Relaxed surfaces of TiHfC (P63/mmc)

Miller indices refer to the conventional cell with roughly a = 3.1 Å, c = 19.9 Å. A slab's termination, or an adsorbate's site, needn't be the most stable one. Unless it was free, the lattice is the bulk crystal's, which may come from another functional.

A (0001) slab (4 C, 4 Hf and 4 Ti atoms), relaxed in r2SCAN with the first 6 atoms held:
12
Lattice="3.1703 0 0 -1.5852 2.7456 0 0 0 32.595" pbc="T T F"
Hf 1.585 0.915 6.297
C 0 1.83 7.486
Ti 0 0 8.784
C 1.585 0.915 10.016
Hf 0 1.83 11.272
Ti 0 0 13.789
Hf 0 1.83 16.297
C 1.585 0.915 17.546
Ti 0 0 18.819
C 0 1.83 20.048
Hf 1.585 0.915 21.344
Ti 0 0 23.743

A (0001) slab with Cl added as an adsorbate (16 C, 1 Cl, 16 Hf and 16 Ti atoms), relaxed in r2SCAN with the first 24 atoms held:
49
Lattice="6.3406 0 0 -3.1703 5.4912 0 0 0 32.595" pbc="T T F"
Hf 1.585 0.915 6.297
Hf 4.755 0.915 6.297
Hf 0 3.661 6.297
Hf 3.17 3.661 6.297
C 0 1.83 7.486
C 3.17 1.83 7.486
C -1.585 4.576 7.486
C 1.585 4.576 7.486
Ti 0 0 8.784
Ti 3.17 0 8.784
Ti -1.585 2.746 8.784
Ti 1.585 2.746 8.784
C 1.585 0.915 10.016
C 4.755 0.915 10.016
C 0 3.661 10.016
C 3.17 3.661 10.016
Hf 0 1.83 11.272
Hf 3.17 1.83 11.272
Hf -1.585 4.576 11.272
Hf 1.585 4.576 11.272
Ti 0 0 13.789
Ti 3.17 0 13.789
Ti -1.585 2.746 13.789
Ti 1.585 2.746 13.789
Hf 0 1.831 16.309
Hf 3.17 1.83 16.308
Hf -1.585 4.576 16.309
Hf 1.585 4.576 16.309
C 1.585 0.915 17.557
C 4.756 0.915 17.557
C 0 3.661 17.559
C 3.17 3.661 17.557
Ti 0 0 18.824
Ti 3.17 0.002 18.826
Ti 1.587 2.745 18.826
Ti 4.754 2.745 18.826
C 0 1.826 20.063
C 3.17 1.83 20.069
C -1.589 4.578 20.063
C 1.589 4.578 20.063
Hf 0 3.661 21.332
Hf 1.583 0.914 21.353
Hf 4.758 0.914 21.353
Hf 3.17 3.664 21.353
Ti 0 0 23.701
Ti -1.479 2.807 23.809
Ti 1.479 2.807 23.809
Ti 0 5.368 23.809
Cl 3.17 1.83 25.382

A (0001) slab with Cl added as an adsorbate (16 C, 1 Cl, 16 Hf and 16 Ti atoms), relaxed in r2SCAN with the first 24 atoms held:
49
Lattice="6.3406 0 0 -3.1703 5.4912 0 0 0 32.595" pbc="T T F"
Ti 0 0 6.331
Ti 3.17 0 6.331
Ti -1.585 2.746 6.331
Ti 1.585 2.746 6.331
Hf 1.585 0.915 8.741
Hf 4.755 0.915 8.741
Hf 0 3.661 8.741
Hf 3.17 3.661 8.741
C 0 1.83 10.023
C 3.17 1.83 10.023
C -1.585 4.576 10.023
C 1.585 4.576 10.023
Ti 0 0 11.278
Ti 3.17 0 11.278
Ti -1.585 2.746 11.278
Ti 1.585 2.746 11.278
C 1.585 0.915 12.533
C 4.755 0.915 12.533
C 0 3.661 12.533
C 3.17 3.661 12.533
Hf 0 1.83 13.789
Hf 3.17 1.83 13.789
Hf -1.585 4.576 13.789
Hf 1.585 4.576 13.789
Ti 0 0 16.312
Ti -1.581 2.748 16.308
Ti 1.581 2.748 16.308
Ti 0 5.486 16.308
Hf 0 1.83 18.826
Hf 3.17 1.83 18.814
Hf -1.586 4.576 18.826
Hf 1.586 4.576 18.826
C 1.584 0.915 20.087
C 4.756 0.915 20.087
C 0 3.661 20.094
C 3.17 3.662 20.087
Ti 0 0 21.333
Ti 3.17 0.013 21.31
Ti 1.596 2.739 21.31
Ti 4.744 2.739 21.31
C 0 1.82 22.635
C 3.17 1.83 22.56
C -1.594 4.581 22.635
C 1.594 4.581 22.635
Hf 1.623 0.937 23.804
Hf 4.718 0.937 23.804
Hf 3.17 3.617 23.804
Hf 0 3.661 23.785
Cl 0 0 25.66

A (0001) slab (16 C, 16 Hf and 16 Ti atoms), relaxed in r2SCAN with the first 24 atoms held:
48
Lattice="6.3406 0 0 -3.1703 5.4912 0 0 0 32.595" pbc="T T F"
Hf 1.585 0.915 6.297
Hf 4.755 0.915 6.297
Hf 0 3.661 6.297
Hf 3.17 3.661 6.297
C 0 1.83 7.486
C 3.17 1.83 7.486
C -1.585 4.576 7.486
C 1.585 4.576 7.486
Ti 0 0 8.784
Ti 3.17 0 8.784
Ti -1.585 2.746 8.784
Ti 1.585 2.746 8.784
C 1.585 0.915 10.016
C 4.755 0.915 10.016
C 0 3.661 10.016
C 3.17 3.661 10.016
Hf 0 1.83 11.272
Hf 3.17 1.83 11.272
Hf -1.585 4.576 11.272
Hf 1.585 4.576 11.272
Ti 0 0 13.789
Ti 3.17 0 13.789
Ti -1.585 2.746 13.789
Ti 1.585 2.746 13.789
Hf 0 1.831 16.312
Hf 3.17 1.83 16.31
Hf -1.585 4.576 16.312
Hf 1.585 4.576 16.312
C 1.586 0.916 17.558
C 4.755 0.916 17.558
C 0 3.661 17.559
C 3.17 3.66 17.558
Ti 0 0 18.832
Ti 3.17 0.006 18.829
Ti 1.59 2.743 18.829
Ti 4.75 2.743 18.829
C 0 1.823 20.059
C 3.17 1.83 20.081
C -1.591 4.579 20.059
C 1.591 4.579 20.059
Hf 0 3.661 21.311
Hf 1.579 0.912 21.366
Hf 4.761 0.912 21.366
Hf 3.17 3.667 21.366
Ti 0 0 23.785
Ti -1.43 2.835 23.776
Ti 1.43 2.835 23.776
Ti 0 5.312 23.776

A (0001) slab with OH added as an adsorbate (16 C, 1 H, 16 Hf, 1 O and 16 Ti atoms), relaxed in r2SCAN with the first 24 atoms held:
50
Lattice="6.3406 0 0 -3.1703 5.4912 0 0 0 32.595" pbc="T T F"
Hf 1.585 0.915 6.297
Hf 4.755 0.915 6.297
Hf 0 3.661 6.297
Hf 3.17 3.661 6.297
C 0 1.83 7.486
C 3.17 1.83 7.486
C -1.585 4.576 7.486
C 1.585 4.576 7.486
Ti 0 0 8.784
Ti 3.17 0 8.784
Ti -1.585 2.746 8.784
Ti 1.585 2.746 8.784
C 1.585 0.915 10.016
C 4.755 0.915 10.016
C 0 3.661 10.016
C 3.17 3.661 10.016
Hf 0 1.83 11.272
Hf 3.17 1.83 11.272
Hf -1.585 4.576 11.272
Hf 1.585 4.576 11.272
Ti 0 0 13.789
Ti 3.17 0 13.789
Ti -1.585 2.746 13.789
Ti 1.585 2.746 13.789
Hf -0.002 1.829 16.31
Hf 3.168 1.829 16.31
Hf -1.587 4.575 16.309
Hf 1.583 4.575 16.31
C 1.583 0.914 17.559
C 4.753 0.914 17.559
C -0.002 3.659 17.558
C 3.168 3.659 17.558
Ti 1.583 2.745 18.824
Ti 4.753 2.742 18.829
Ti 0 5.49 18.829
Ti 3.166 5.49 18.828
C -0.003 1.829 20.068
C 3.169 1.829 20.067
C -1.587 4.574 20.057
C 1.583 4.576 20.069
Hf 1.583 0.911 21.345
Hf -0.004 3.66 21.349
Hf 3.17 3.66 21.347
Hf 4.753 0.915 21.356
Ti 1.589 2.732 23.675
Ti 0.003 0.001 23.811
Ti 3.159 0.008 23.813
Ti 4.746 2.744 23.816
O -1.588 4.574 24.851
H -1.589 4.577 25.821

A (0001) slab with OH added as an adsorbate (16 C, 1 H, 16 Hf, 1 O and 16 Ti atoms), relaxed in r2SCAN with the first 24 atoms held:
50
Lattice="6.3406 0 0 -3.1703 5.4912 0 0 0 32.595" pbc="T T F"
Ti 0 0 6.331
Ti 3.17 0 6.331
Ti -1.585 2.746 6.331
Ti 1.585 2.746 6.331
Hf 1.585 0.915 8.741
Hf 4.755 0.915 8.741
Hf 0 3.661 8.741
Hf 3.17 3.661 8.741
C 0 1.83 10.023
C 3.17 1.83 10.023
C -1.585 4.576 10.023
C 1.585 4.576 10.023
Ti 0 0 11.278
Ti 3.17 0 11.278
Ti -1.585 2.746 11.278
Ti 1.585 2.746 11.278
C 1.585 0.915 12.533
C 4.755 0.915 12.533
C 0 3.661 12.533
C 3.17 3.661 12.533
Hf 0 1.83 13.789
Hf 3.17 1.83 13.789
Hf -1.585 4.576 13.789
Hf 1.585 4.576 13.789
Ti 3.172 0.003 16.312
Ti -1.589 2.752 16.308
Ti 1.593 2.752 16.308
Ti -3.168 5.487 16.308
Hf 0.004 1.836 18.811
Hf 3.174 1.837 18.824
Hf -1.582 4.582 18.824
Hf 1.59 4.581 18.824
C 1.588 0.922 20.086
C 4.76 0.922 20.086
C 0.004 3.666 20.086
C 3.174 3.667 20.091
Ti 0.004 0.023 21.313
Ti 3.174 0.006 21.323
Ti -1.567 2.743 21.313
Ti 1.575 2.743 21.313
C 0.004 1.836 22.588
C 3.174 1.827 22.62
C -1.573 4.587 22.621
C 1.581 4.587 22.62
Hf 1.578 0.928 23.818
Hf 4.771 0.928 23.818
Hf 0.004 3.654 23.818
Hf 3.174 3.667 23.771
O 3.174 0.006 25.122
H 3.174 0.006 26.083

A (0001) slab (16 C, 16 Hf and 16 Ti atoms), relaxed in r2SCAN with the first 24 atoms held:
48
Lattice="6.3406 0 0 -3.1703 5.4912 0 0 0 32.595" pbc="T T F"
Hf 1.585 0.915 6.297
Hf 4.755 0.915 6.297
Hf 0 3.661 6.297
Hf 3.17 3.661 6.297
C 0 1.83 7.486
C 3.17 1.83 7.486
C -1.585 4.576 7.486
C 1.585 4.576 7.486
Ti 0 0 8.784
Ti 3.17 0 8.784
Ti -1.585 2.746 8.784
Ti 1.585 2.746 8.784
C 1.585 0.915 10.016
C 4.755 0.915 10.016
C 0 3.661 10.016
C 3.17 3.661 10.016
Hf 0 1.83 11.272
Hf 3.17 1.83 11.272
Hf -1.585 4.576 11.272
Hf 1.585 4.576 11.272
Ti 0 0 13.789
Ti 3.17 0 13.789
Ti -1.585 2.746 13.789
Ti 1.585 2.746 13.789
Hf 0.001 1.83 16.31
Hf 3.17 1.831 16.312
Hf -1.586 4.576 16.314
Hf 1.586 4.576 16.31
C 1.585 0.916 17.56
C 4.757 0.915 17.558
C 0.001 3.66 17.559
C 3.169 3.661 17.56
Ti 6.336 0.004 18.828
Ti -1.579 2.741 18.831
Ti 1.581 2.748 18.826
Ti 0.006 5.489 18.832
C -0.007 1.832 20.078
C 3.177 1.826 20.059
C -1.579 4.573 20.054
C 1.581 4.581 20.076
Hf 1.59 0.911 21.328
Hf 3.177 3.659 21.323
Hf 4.75 0.918 21.386
Hf -0.002 3.663 21.372
Ti 3.005 0.013 23.816
Ti 1.731 2.68 23.754
Ti 4.652 2.891 23.819
Ti -2.996 5.376 23.769
